Relaxed surfaces of CsRu2As2 (I4/mmm)

Miller indices refer to the conventional cell with roughly a = 4.2 Å, c = 14.6 Å. A slab's termination, or an adsorbate's site, needn't be the most stable one. Unless it was free, the lattice is the bulk crystal's, which may come from another functional.

A (001) slab (8 As, 4 Cs and 8 Ru atoms), relaxed in r2SCAN:
20
Lattice="5.7475 0 0 0 5.7475 0 0 0 31.1305" pbc="T T F"
Cs 0 0 8.515
As 2.874 0 10.562
As 0 2.874 10.562
Ru 1.436 1.436 11.877
Ru 4.311 1.436 11.877
Ru 1.436 4.311 11.877
Ru 4.311 4.311 11.877
As 0 0 13.196
As 2.874 2.874 13.186
Cs 2.874 0 15.565
Cs 0 2.874 15.565
As 0 0 17.945
As 2.874 2.874 17.935
Ru 1.438 1.438 19.253
Ru 4.31 1.438 19.253
Ru 1.438 4.31 19.253
Ru 4.31 4.31 19.253
As 2.874 0 20.569
As 0 2.874 20.569
Cs 2.874 2.874 22.615

A (112) slab (12 As, 6 Cs and 12 Ru atoms), relaxed in r2SCAN:
30
Lattice="5.7475 0 0 0 7.9154 0 0 0 31.4936" pbc="T T F"
As 0 4.283 8.263
Cs 2.874 6.907 8.545
Ru 1.588 2.849 9.178
Ru 4.16 2.849 9.178
As 0 1.114 9.914
As 2.874 3.663 11.064
Ru 1.44 1.827 11.739
Ru 4.307 1.827 11.739
Cs 0 5.813 11.699
As 2.874 0.076 12.591
As 0 2.572 13.544
Ru 1.439 0.82 14.398
Ru 4.308 0.82 14.398
Cs 2.874 4.789 14.457
As 0 7 15.278
As 2.874 1.528 16.216
Cs 0 3.738 17.037
Ru 1.434 7.708 17.096
Ru 4.313 7.708 17.096
As 2.874 5.955 17.95
As 0 0.536 18.902
Cs 2.874 2.714 19.795
Ru 1.433 6.7 19.754
Ru 4.314 6.7 19.754
As 0 4.865 20.43
As 2.874 7.413 21.58
Ru 1.286 5.678 22.316
Ru 4.461 5.678 22.316
Cs 0 1.62 22.949
As 2.874 4.245 23.23

A (213) slab (12 As, 6 Cs and 12 Ru atoms), relaxed in r2SCAN:
30
Lattice="7.9154 0 0 1.0433 9.0275 0 0 0 25.7563" pbc="T T F"
Cs 6.982 2.152 8.321
Ru 2.78 0.912 8.476
As 2.231 8.114 8.638
As 4.324 4.825 8.661
Ru 2.796 3.172 9.207
Ru 2.794 6.11 9.848
Cs 6.785 7.388 10.04
As 1.059 4.459 10.344
As 3.723 1.371 10.624
Ru 2.9 8.856 10.78
Ru 1.855 2.536 11.662
As 7.971 0.901 11.973
Cs 5.793 3.98 11.988
As 3.619 6.892 12.027
Ru 1.866 5.27 12.474
Ru 1.876 8.02 13.282
As 8.038 6.397 13.729
Cs 4.821 0.282 13.768
As 2.643 3.361 13.783
Ru 0.844 1.726 14.094
Ru 0.842 4.433 14.976
As 6.891 2.891 15.133
As 2.683 8.83 15.412
Cs 4.872 5.901 15.716
Ru 0.948 7.179 15.908
Ru 7.818 1.09 16.549
As 1.511 5.176 17.119
As 7.333 8.465 17.095
Ru 7.834 3.35 17.28
Cs 3.632 2.11 17.436

A (101) slab (8 As, 4 Cs and 8 Ru atoms), relaxed in r2SCAN:
20
Lattice="4.0641 0 0 -2.0321 7.6501 0 0 0 30.7902" pbc="T T F"
As 2.032 2.026 8.204
Ru 0 3.14 8.623
Cs 2.032 6.687 9.241
Ru 2.032 2.515 10.519
As 0 3.788 10.904
As 2.032 0.669 12.083
Ru 0 1.929 12.459
Cs 2.032 5.523 13.439
Ru 2.032 1.384 14.4
As 0 2.654 14.76
As 0 7.249 16.03
Ru 0 0.869 16.39
Cs 2.032 4.379 17.351
Ru 2.032 0.323 18.331
As 0 1.584 18.707
As 0 6.115 19.886
Ru 2.032 7.387 20.271
Cs 2.032 3.216 21.549
Ru 0 6.762 22.167
As 0 0.226 22.586

A (103) slab (10 As, 5 Cs and 10 Ru atoms), relaxed in r2SCAN:
25
Lattice="4.0641 0 0 -2.0321 9.5686 0 0 0 30.4764" pbc="T T F"
Ru 2.032 2.93 8.263
Cs 2.032 7.181 8.921
As 2.032 0.669 8.97
As 0 3.882 8.97
Ru 0 1.662 9.83
Ru 2.032 0.266 11.349
As 0 7.511 12.033
Cs 2.032 4.393 12.105
As 0 1.262 12.213
Ru 2.032 8.512 12.883
Ru 0 7.224 14.444
Cs 2.032 1.801 15.238
As 0 4.927 15.193
As 2.032 8.243 15.284
Ru 2.032 5.946 16.032
Ru 0 4.658 17.594
As 0 2.34 18.263
As 2.032 5.66 18.443
Cs 0 8.777 18.371
Ru 2.032 3.336 19.128
Ru 0 1.939 20.646
As 2.032 2.933 21.507
As 2.032 9.288 21.506
Cs 0 5.989 21.556
Ru 2.032 0.672 22.213

A (113) slab (36 As, 18 Cs and 36 Ru atoms), relaxed in r2SCAN:
90
Lattice="11.495 0 0 2.8738 17.0852 0 0 0 27.5448" pbc="T T F"
Cs 11.495 0.569 7.747
As 2.885 5.393 8.283
As 8.61 5.395 8.288
Ru 4.459 3.827 8.959
Ru 7.036 3.828 8.959
Ru 1.285 3.852 8.99
Ru 10.21 3.853 8.991
Cs 5.747 7.911 8.974
Cs 11.496 7.913 8.979
As 2.887 2.008 9.429
As 8.608 2.009 9.429
As 8.619 13.129 9.417
As 2.876 13.216 9.43
Ru 7.026 11.608 10.163
Ru 10.213 11.607 10.158
Ru 4.454 11.658 10.16
Ru 12.792 11.658 10.154
Cs 5.861 15.58 10.457
Cs 11.381 15.581 10.455
As 2.877 9.829 10.619
As 8.618 9.788 10.645
As 5.747 4.354 10.944
As 11.496 4.35 10.989
Ru 1.433 2.427 11.332
Ru 4.307 2.442 11.346
Ru 7.188 2.442 11.346
Ru 10.063 2.427 11.332
As 11.495 0.532 11.831
Cs 2.882 6.374 11.845
As 5.747 0.572 11.888
Cs 8.613 6.36 11.858
As 11.493 12.148 12.147
As 5.749 12.143 12.158
Ru 4.314 10.238 12.542
Ru 12.929 10.244 12.536
Ru 7.182 10.235 12.557
Ru 10.059 10.24 12.551
As 5.746 8.368 13.109
As 11.496 8.371 13.092
Cs 2.875 14.185 13.057
Cs 8.62 14.168 13.066
As 2.861 2.889 13.252
As 8.634 2.888 13.253
Ru 1.431 0.989 13.748
Ru 10.065 0.989 13.748
Ru 4.317 1.028 13.796
Ru 7.178 1.028 13.796
As 5.76 16.213 14.293
As 11.482 16.214 14.292
As 2.875 10.734 14.435
Cs 5.746 4.918 14.488
Cs 11.496 4.934 14.478
As 8.62 10.731 14.453
Ru 4.307 8.864 15.003
Ru 7.187 8.859 15.009
Ru 10.057 8.862 14.994
Ru 12.934 8.867 14.988
As 2.872 6.959 15.387
As 8.623 6.954 15.397
As 11.495 1.445 15.657
As 5.747 1.485 15.714
Cs 5.739 12.729 15.7
Cs 11.504 12.743 15.687
Ru 4.315 16.661 16.198
Ru 7.188 16.675 16.213
Ru 10.054 16.675 16.213
Ru 12.928 16.661 16.198
As 2.874 14.748 16.601
As 8.621 14.752 16.555
As 5.745 9.274 16.925
As 11.498 9.314 16.9
Cs 2.76 3.522 17.088
Cs 8.735 3.522 17.09
Ru 4.167 7.444 17.385
Ru 7.324 7.445 17.391
Ru 1.596 7.494 17.382
Ru 9.904 7.495 17.387
As 2.86 0.009 18.116
As 8.634 0.008 18.116
As 5.745 5.886 18.115
As 11.498 5.973 18.128
Cs 2.874 11.191 18.571
Cs 8.621 11.189 18.566
Ru 9.906 15.25 18.554
Ru 4.162 15.275 18.586
Ru 7.336 15.25 18.554
Ru 13.08 15.274 18.585
As 5.736 13.71 19.261
As 11.506 13.707 19.257
Cs 5.747 1.448 19.797

A (215) slab (28 As, 14 Cs and 28 Ru atoms), relaxed in r2SCAN:
70
Lattice="9.782 0 0 -1.3394 16.0954 0 0 0 27.2119" pbc="T T F"
Cs 8.045 16.079 7.974
As 8.809 3.459 8.696
Ru 6.654 2.282 8.813
As 3.184 11.457 8.778
Ru 1.03 10.368 8.891
As 2.421 15.276 9.21
As 8.053 7.232 9.274
Ru 5.866 0.145 9.484
Ru 0.361 8.207 9.541
Cs 6.638 10.652 9.528
Cs 2.597 2.799 9.576
Ru 9.232 5.395 10.055
Ru 3.584 13.441 10.069
As 1.722 6.325 10.236
As 5.869 14.325 10.208
Ru 8.291 2.772 10.898
Ru 2.664 10.833 10.993
As 6 2.011 11.096
Cs 5.157 5.643 11.064
As 0.37 10.062 11.167
Cs -0.452 13.572 11.248
Ru 7.452 0.168 11.703
As -0.041 1.004 11.716
Ru 1.858 8.237 11.787
As 4.13 9.088 11.831
As 8.567 4.738 12.328
Ru 1.042 5.618 12.445
As 2.973 12.817 12.369
Ru 5.247 13.66 12.444
Cs 3.368 0.228 12.734
Cs 7.563 8.249 12.815
Ru 0.232 2.958 13.138
As 2.503 3.876 13.22
Ru 4.382 11.037 13.243
As 6.664 11.902 13.28
As 5.505 15.579 13.932
Ru 9.126 0.349 13.969
As 1.223 7.51 13.992
Ru 3.494 8.428 14.074
Cs 5.946 3.137 14.397
Cs 0.358 11.158 14.478
Ru 2.684 5.768 14.767
Ru 6.921 13.822 14.768
As -0.587 14.664 14.843
As 4.941 6.648 14.884
As 9.378 2.298 15.381
Ru 1.868 3.149 15.425
As 3.767 10.382 15.496
Ru 6.056 11.218 15.509
As 3.356 1.324 16.045
Cs 2.839 13.909 15.964
Cs 8.351 5.743 16.148
As 7.508 9.375 16.116
Ru 1.062 0.553 16.219
Ru 5.217 8.614 16.314
As 2.004 5.061 16.976
As 6.3 13.157 17.004
Ru 8.584 14.04 17.143
Ru 4.276 5.991 17.157
Cs 1.13 8.587 17.636
Cs 6.87 0.734 17.684
Ru 3.365 3.179 17.671
Ru 7.642 11.241 17.728
As 5.455 4.154 17.938
As -0.034 12.206 18.002
Ru 2.696 1.018 18.321
Ru 6.854 9.104 18.399
As -0.798 16.024 18.434
As 4.699 7.927 18.516
Cs 4.124 11.402 19.238
